Relaxed surfaces of SrTiN2 (P4/nmm)

Miller indices refer to the conventional cell with roughly a = 3.9 Å, c = 7.7 Å. A slab's termination, or an adsorbate's site, needn't be the most stable one. Unless it was free, the lattice is the bulk crystal's, which may come from another functional.

A (001) slab (8 N, 4 Sr and 4 Ti atoms), relaxed in r2SCAN:
16
Lattice="3.8791 0 0 0 3.8791 0 0 0 28.3186" pbc="T T F"
Sr 2.909 2.909 7.692
N 0.97 0.97 7.822
Ti 0.97 0.97 9.635
N 2.909 0.97 10.305
N 0.97 2.909 10.305
Ti 2.909 2.909 10.976
N 2.909 2.909 12.8
Sr 0.97 0.97 12.911
Sr 2.909 2.909 15.408
N 0.97 0.97 15.519
Ti 0.97 0.97 17.343
N 2.909 0.97 18.014
N 0.97 2.909 18.014
Ti 2.909 2.909 18.684
N 2.909 2.909 20.497
Sr 0.97 0.97 20.626

A (001) slab (4 N, 2 Sr and 2 Ti atoms), relaxed in RPBE:
8
Lattice="3.9256 0 0 0 3.9256 0 0 0 20.7069" pbc="T T F"
Sr 2.944 2.944 7.703
N 0.981 0.981 7.837
Ti 0.981 0.981 9.672
N 2.944 0.981 10.353
N 0.981 2.944 10.353
Ti 2.944 2.944 11.035
N 2.944 2.944 12.87
Sr 0.981 0.981 13.004

A (001) slab with H added as an adsorbate (1 H, 8 N, 4 Sr and 4 Ti atoms, net moment 0.5 μB), relaxed in RPBE with the first 10 atoms held:
17
Lattice="3.9256 3.9256 0 -3.9256 3.9256 0 0 0 20.7069" pbc="T T F"
Sr -0.981 2.944 6.453
Sr 2.944 2.944 6.453
N 0.981 0.981 6.587
N 0.981 4.907 6.587
Ti 0.981 0.981 8.422
Ti 0.981 4.907 8.422
N -0.981 0.981 9.103
N -2.944 2.944 9.103
N 0.981 2.944 9.103
N -0.981 4.907 9.103
Ti 2.944 2.944 9.718
Ti -0.981 2.944 9.768
N -0.981 2.944 11.592
N 2.944 2.944 11.655
Sr 0.981 0.981 11.804
Sr 0.981 4.907 11.804
H 2.944 2.944 12.695
